Relaxed structures from a DFT study of the etch step (*Si)3Si• + ClF3(g) → (*Si)3SiF + ClF2(g) (the dangling bond taking F from ClF3) on Si(111), with one H on each top Si atom

They can include metastable forms, forms that only their symmetry keeps from distorting, and reference structures, such as a clean host or a free molecule. Many lattices were held, and may come from another functional. Learned potentials proposed many of the starting structures, and made any amorphous part.

A slab (1 Cl, 3 F, 17 H and 54 Si atoms, net moment 1 μB), relaxed in r2SCAN+rVV10 with the first 27 atoms held:
75
Lattice="11.531 0 0 -5.7655 9.9861 0 0 0 27.5" pbc="T T F"
H 1.922 1.11 6
H 5.765 1.11 6
H 9.609 1.11 6
H 0 4.438 6
H 3.844 4.438 6
H 7.687 4.438 6
H -1.922 7.767 6
H 1.922 7.767 6
H 5.766 7.767 6
Si 1.922 1.11 7.496
Si 5.765 1.11 7.496
Si 9.609 1.11 7.496
Si 0 4.438 7.496
Si 3.844 4.438 7.496
Si 7.687 4.438 7.496
Si -1.922 7.767 7.496
Si 1.922 7.767 7.496
Si 5.766 7.767 7.496
Si 0 0 8.28
Si 3.844 0 8.28
Si 7.687 0 8.28
Si -1.922 3.329 8.28
Si 1.922 3.329 8.28
Si 5.766 3.329 8.28
Si -3.844 6.657 8.28
Si 0 6.657 8.28
Si 3.844 6.657 8.28
Si 3.845 0 10.63
Si 7.688 0 10.628
Si -1.922 3.328 10.628
Si 1.921 3.327 10.629
Si 5.767 3.326 10.629
Si -3.838 6.657 10.624
Si -0.002 6.66 10.628
Si 3.844 6.66 10.626
Si -5.765 9.985 10.626
Si -0.001 2.217 11.413
Si 3.843 2.22 11.42
Si 7.689 2.218 11.417
Si -1.92 5.546 11.417
Si 1.923 5.547 11.404
Si 5.768 5.548 11.399
Si -3.843 8.874 11.41
Si 0.002 8.878 11.419
Si 3.844 8.877 11.415
Si 5.786 5.556 13.746
Si -0.003 2.215 13.762
Si 3.842 2.207 13.78
Si 7.688 2.218 13.768
Si -1.92 5.546 13.768
Si 1.91 5.555 13.754
Si -3.842 8.866 13.756
Si 0.001 8.876 13.77
Si 3.845 8.875 13.765
Si 1.911 1.094 14.523
Si 5.772 1.106 14.541
Si 9.609 1.106 14.529
Si 0.001 4.431 14.529
Si 7.693 4.435 14.532
Si 3.851 4.452 14.465
Si -1.92 7.765 14.53
Si 1.925 7.768 14.533
Si 5.766 7.767 14.527
H 1.891 1.062 16.016
H 5.774 1.104 16.034
H 9.614 1.107 16.023
H 0.008 4.433 16.023
H 7.682 4.443 16.025
H -1.927 7.769 16.023
H 1.929 7.752 16.026
H 5.772 7.754 16.02
F 3.873 4.515 16.104
Cl 3.015 3.001 17.824
F 2.435 1.943 18.903
F 4.196 3.958 19.264

A slab (1 Cl, 3 F, 17 H and 54 Si atoms, net moment 1 μB), relaxed in r2SCAN+rVV10 with the first 27 atoms held:
75
Lattice="11.531 0 0 -5.7655 9.9861 0 0 0 27.5" pbc="T T F"
H 1.922 1.11 6
H 5.765 1.11 6
H 9.609 1.11 6
H 0 4.438 6
H 3.844 4.438 6
H 7.687 4.438 6
H -1.922 7.767 6
H 1.922 7.767 6
H 5.766 7.767 6
Si 1.922 1.11 7.496
Si 5.765 1.11 7.496
Si 9.609 1.11 7.496
Si 0 4.438 7.496
Si 3.844 4.438 7.496
Si 7.687 4.438 7.496
Si -1.922 7.767 7.496
Si 1.922 7.767 7.496
Si 5.766 7.767 7.496
Si 0 0 8.28
Si 3.844 0 8.28
Si 7.687 0 8.28
Si -1.922 3.329 8.28
Si 1.922 3.329 8.28
Si 5.766 3.329 8.28
Si -3.844 6.657 8.28
Si 0 6.657 8.28
Si 3.844 6.657 8.28
Si 3.848 0.005 10.621
Si 7.688 0.013 10.628
Si 11.521 0.004 10.62
Si -1.915 3.323 10.637
Si 1.921 3.333 10.641
Si 5.757 3.322 10.644
Si 7.693 6.644 10.607
Si 0.013 6.66 10.623
Si 3.84 6.661 10.632
Si 0.013 2.21 11.439
Si 7.687 2.228 11.438
Si 1.929 5.549 11.445
Si -1.911 5.554 11.386
Si 5.77 5.553 11.403
Si -3.846 8.875 11.352
Si 0.003 8.88 11.395
Si 3.84 8.881 11.414
Si 3.827 2.211 11.453
Si -1.923 5.581 13.716
Si -3.841 8.83 13.662
Si 0.006 8.901 13.731
Si -0.021 2.215 13.795
Si 3.846 2.176 13.83
Si 7.68 2.249 13.796
Si 1.896 5.569 13.818
Si 5.819 5.596 13.752
Si 3.826 8.898 13.763
Si 3.882 4.462 14.401
Si -0.043 4.458 14.537
Si 7.72 4.477 14.545
Si -1.919 7.803 14.488
Si 1.907 7.8 14.54
Si 5.766 7.821 14.513
Si 5.788 1.101 14.57
Si 9.589 1.12 14.55
Si 1.89 1.551 14.993
H 1.91 0.283 15.777
H 9.596 1.101 16.044
H -0.118 4.493 16.023
H 7.817 4.553 16.026
H -1.957 7.803 15.981
H 5.819 7.823 16.005
H 1.873 7.884 16.025
H 5.797 0.983 16.053
F 1.85 2.627 16.217
F 5.514 3.543 16.338
Cl 4.011 4.577 16.623
F 2.542 5.563 16.789

A slab (1 Cl, 3 F, 17 H and 54 Si atoms, net moment 1 μB), relaxed in r2SCAN+rVV10 with the first 27 atoms held:
75
Lattice="11.531 0 0 -5.7655 9.9861 0 0 0 27.5" pbc="T T F"
H 1.922 1.11 6
H 5.765 1.11 6
H 9.609 1.11 6
H 0 4.438 6
H 3.844 4.438 6
H 7.687 4.438 6
H -1.922 7.767 6
H 1.922 7.767 6
H 5.766 7.767 6
Si 1.922 1.11 7.496
Si 5.765 1.11 7.496
Si 9.609 1.11 7.496
Si 0 4.438 7.496
Si 3.844 4.438 7.496
Si 7.687 4.438 7.496
Si -1.922 7.767 7.496
Si 1.922 7.767 7.496
Si 5.766 7.767 7.496
Si 0 0 8.28
Si 3.844 0 8.28
Si 7.687 0 8.28
Si -1.922 3.329 8.28
Si 1.922 3.329 8.28
Si 5.766 3.329 8.28
Si -3.844 6.657 8.28
Si 0 6.657 8.28
Si 3.844 6.657 8.28
Si 3.835 0.01 10.623
Si 7.689 0.008 10.637
Si 1.92 3.323 10.632
Si 5.762 3.326 10.642
Si 9.61 3.321 10.621
Si 0.007 6.669 10.606
Si 3.855 6.652 10.645
Si 7.683 6.658 10.621
Si 5.753 9.979 10.627
Si -0.003 2.212 11.414
Si 3.839 2.223 11.445
Si 7.689 2.234 11.439
Si -1.918 5.547 11.358
Si 1.914 5.548 11.4
Si -3.848 8.876 11.394
Si -0.011 8.881 11.386
Si 3.836 8.87 11.439
Si 5.784 5.535 11.455
Si -1.89 5.568 13.67
Si 1.85 5.569 13.748
Si -3.866 8.871 13.729
Si -0.029 8.858 13.716
Si -0.009 2.193 13.762
Si 3.838 2.189 13.817
Si 7.7 2.199 13.796
Si 5.805 5.571 13.832
Si 3.823 8.852 13.796
Si 3.803 4.464 14.399
Si 1.901 1.08 14.539
Si 5.768 1.061 14.538
Si 9.612 1.084 14.549
Si -0.048 4.411 14.514
Si -1.954 7.75 14.49
Si 1.871 7.774 14.543
Si 5.766 7.79 14.571
Si 7.315 4.184 14.998
H 8.396 4.82 15.802
H 1.848 1.004 16.024
H 5.774 0.975 16.023
H 9.627 1.099 16.043
H -0.064 4.454 16.006
H -1.935 7.725 15.983
H 1.758 7.817 16.025
H 5.867 7.861 16.053
F 6.385 3.6 16.204
F 3.798 6.346 16.341
Cl 3.63 4.531 16.62
F 3.483 2.767 16.781
